Relaxed crystal structures

La2Ni5Cu12 (R-3m), relaxed in r2SCAN:
{"group": "R-3m", "cell": {"a": 8.505, "c": 12.346}, "sites": [["La", "6c", 0, 0, 0.3313], ["Ni", "6c", 0, 0, 0.0971], ["Ni", "9d", 0.5, 0, 0.5], ["Cu", "18f", 0.2858, 0, 0], ["Cu", "18h", 0.1642, 0.8358, 0.1767]]}

NiCu (R-3m), relaxed in r2SCAN:
{"group": "R-3m", "cell": {"a": 2.481, "c": 12.243}, "sites": [["Ni", "3a", 0, 0, 0], ["Cu", "3b", 0, 0, 0.5]]}

NiCu (R-3m), relaxed in revTPSS:
{"group": "R-3m", "cell": {"a": 2.468, "c": 12.172}, "sites": [["Ni", "3a", 0, 0, 0], ["Cu", "3b", 0, 0, 0.5]]}

Ni3Cu5 (R-3m), relaxed in r2SCAN:
{"group": "R-3m", "cell": {"a": 2.498, "c": 49.137}, "sites": [["Ni", "3a", 0, 0, 0], ["Ni", "6c", 0, 0, 0.3735], ["Cu", "6c", 0, 0, 0.2515], ["Cu", "6c", 0, 0, 0.1242], ["Cu", "3b", 0, 0, 0.5]]}
